Relaxed surfaces of YCaGa4 (P6/mmm)

Miller indices refer to the conventional cell with roughly a = 4.2 Å, c = 8.3 Å. A slab's termination, or an adsorbate's site, needn't be the most stable one. Unless it was free, the lattice is the bulk crystal's, which may come from another functional.

A (0001) slab (2 Ca, 8 Ga and 2 Y atoms), relaxed in r2SCAN with the first 6 atoms held:
12
Lattice="4.1985 0 0 -2.0992 3.636 0 0 0 30.2273" pbc="T T F"
Y 0 0 11.947
Ga 2.099 1.212 13.983
Ga 0 2.424 13.983
Ca 0 0 16.245
Ga 2.099 1.212 18.506
Ga 0 2.424 18.506
Ca 0 0 7.864
Ga 2.099 1.212 9.905
Ga 0 2.424 9.905
Y 0 0 20.563
Ga 2.099 1.212 22.344
Ga 0 2.424 22.344

A (0001) slab (4 Ca, 16 Ga and 4 Y atoms), relaxed in r2SCAN with the first 14 atoms held:
24
Lattice="4.1985 0 0 0 7.2719 0 0 0 32.4891" pbc="T T F"
Y 0 0 11.947
Y 2.099 3.636 11.947
Ga 2.099 1.212 13.983
Ga 0 2.424 13.983
Ga 0 4.848 13.983
Ga 2.099 6.06 13.983
Ca 0 0 16.245
Ca 2.099 3.636 16.245
Ga 2.099 1.212 18.506
Ga 0 2.424 18.506
Ga 0 4.848 18.506
Ga 2.099 6.06 18.506
Y 0 0 20.542
Y 2.099 3.636 20.542
Ca 0 0 8.062
Ga 2.099 1.238 9.896
Ga 0 2.442 9.911
Ga 0 4.83 9.911
Ga 2.099 6.034 9.896
Ga 2.099 1.194 22.578
Ga 0 2.398 22.593
Ga 0 4.874 22.593
Ga 2.099 6.078 22.578
Ca 2.099 3.636 24.427

A (10-12) slab (5 Ca, 20 Ga and 5 Y atoms), relaxed in r2SCAN with the first 6 atoms held:
30
Lattice="4.1985 0 0 0 11.2582 0 0 0 27.4743" pbc="T T F"
Ga 2.099 7.332 13.201
Ga 0 1.876 13.348
Y 2.099 4.213 13.737
Ca 0 9.842 13.737
Ga 0 6.549 14.127
Ga 2.099 1.093 14.273
Ga 2.099 1.026 7.804
Ga 0 6.884 7.919
Ca 0 3.342 8.205
Y 2.099 8.918 8.234
Ga 0 11.127 8.29
Ga 2.099 5.814 8.649
Ga 0 9.645 10.361
Ga 2.099 4.247 10.56
Ca 2.099 0.911 10.974
Y 0 6.5 11.02
Ga 2.099 8.93 11.383
Ga 0 3.375 11.454
Ga 0 5.05 16.02
Ga 2.099 10.754 16.092
Y 0 1.925 16.454
Ca 2.099 7.514 16.5
Ga 2.099 4.178 16.915
Ga 0 10.038 17.114
Ga 2.099 2.611 18.825
Ga 0 8.556 19.184
Y 2.099 10.765 19.241
Ca 0 5.083 19.27
Ga 0 1.541 19.555
Ga 2.099 7.399 19.671

A (10-13) slab (10 Ca, 40 Ga and 10 Y atoms), relaxed in r2SCAN with the first 18 atoms held:
60
Lattice="4.1985 0 0 0 27.774 0 0 0 26.5514" pbc="T T F"
Ga 2.099 7.531 11.874
Ga 0 21.418 11.874
Ca 2.099 10.835 12.151
Ca 0 24.722 12.151
Ga 0 0.251 12.427
Ga 2.099 14.138 12.427
Ga 0 13.186 13.177
Ga 2.099 27.073 13.177
Y 2.099 2.463 13.276
Y 0 16.35 13.276
Ga 2.099 5.627 13.374
Ga 0 19.514 13.374
Ga 0 4.675 14.124
Ga 2.099 18.562 14.124
Ca 0 7.979 14.401
Ca 2.099 21.866 14.401
Ga 0 11.282 14.677
Ga 2.099 25.17 14.677
Ca 0 3.146 7.895
Ga 0 6.413 8.157
Ga 2.099 20.547 8.399
Ga 2.099 5.205 8.667
Y 0 22.468 8.801
Y 2.099 8.326 8.884
Ga 2.099 11.635 9.045
Ga 0 25.661 8.996
Ga 0 19.385 9.053
Ga 0 10.449 9.466
Ga 2.099 24.505 9.578
Ca 0 13.735 9.864
Ca 2.099 27.667 9.954
Ga 2.099 3.116 10.086
Ga 0 17.097 10.239
Ga 2.099 16.008 10.836
Ga 2.099 22.272 10.891
Ga 0 2.206 10.961
Y 0 5.317 11.097
Ga 0 8.535 11.131
Y 2.099 19.062 11.149
Y 2.099 13.638 15.403
Ga 0 24.165 15.42
Y 0 27.384 15.455
Ga 0 2.72 15.59
Ga 2.099 10.428 15.66
Ga 2.099 16.692 15.716
Ga 0 15.603 16.312
Ga 2.099 1.81 16.465
Ca 2.099 5.033 16.598
Ca 0 18.965 16.687
Ga 2.099 8.195 16.973
Ga 0 22.251 17.086
Ga 0 13.315 17.498
Ga 2.099 21.065 17.506
Ga 0 7.039 17.555
Y 2.099 24.374 17.668
Y 0 10.232 17.75
Ga 2.099 27.495 17.885
Ga 2.099 12.153 18.152
Ga 0 26.287 18.394
Ca 0 1.78 18.657

A (20-23) slab (7 Ca, 28 Ga and 7 Y atoms), relaxed in r2SCAN with the first 15 atoms held:
42
Lattice="4.1985 0 0 2.0992 20.358 0 0 0 26.1795" pbc="T T F"
Ga 4.198 17.531 11.366
Ca 2.099 20.09 11.555
Ga 2.099 2.291 11.743
Ga 2.099 12.146 12.255
Y 4.198 14.514 12.322
Ga 2.099 16.882 12.39
Ga 4.198 6.378 12.901
Ca 2.099 8.937 13.09
Ga 4.198 11.496 13.278
Ga 2.099 0.992 13.79
Y 4.198 3.36 13.857
Ga 2.099 5.728 13.925
Ga 2.099 15.583 14.436
Ca 4.198 18.142 14.625
Ga 4.198 0.343 14.813
Ga 2.099 5.175 7.688
Y 4.198 7.132 7.95
Ga 2.099 19.703 8.43
Ca 2.099 1.709 8.521
Ga 4.198 4.219 8.61
Ga 4.198 18.628 9.066
Ga 4.198 14.337 9.215
Y 2.099 16.417 9.325
Ga 2.099 8.33 9.647
Ca 4.198 10.898 10.073
Ga 2.099 13.373 10.09
Ga 4.198 2.936 10.692
Y 2.099 5.3 10.836
Ga 4.198 7.799 10.907
Y 2.099 12.699 15.105
Ga 4.198 10.505 15.649
Ga 4.198 14.934 15.642
Ga 2.099 4.436 16.068
Ca 4.198 6.938 16.15
Ga 2.099 9.328 16.564
Y 2.099 1.355 16.872
Ga 4.198 3.458 16.939
Ga 2.099 19.493 17.049
Ga 4.198 12.806 17.321
Ca 2.099 16.207 17.593
Ga 4.198 18.444 17.815
Ga 2.099 11.418 17.945
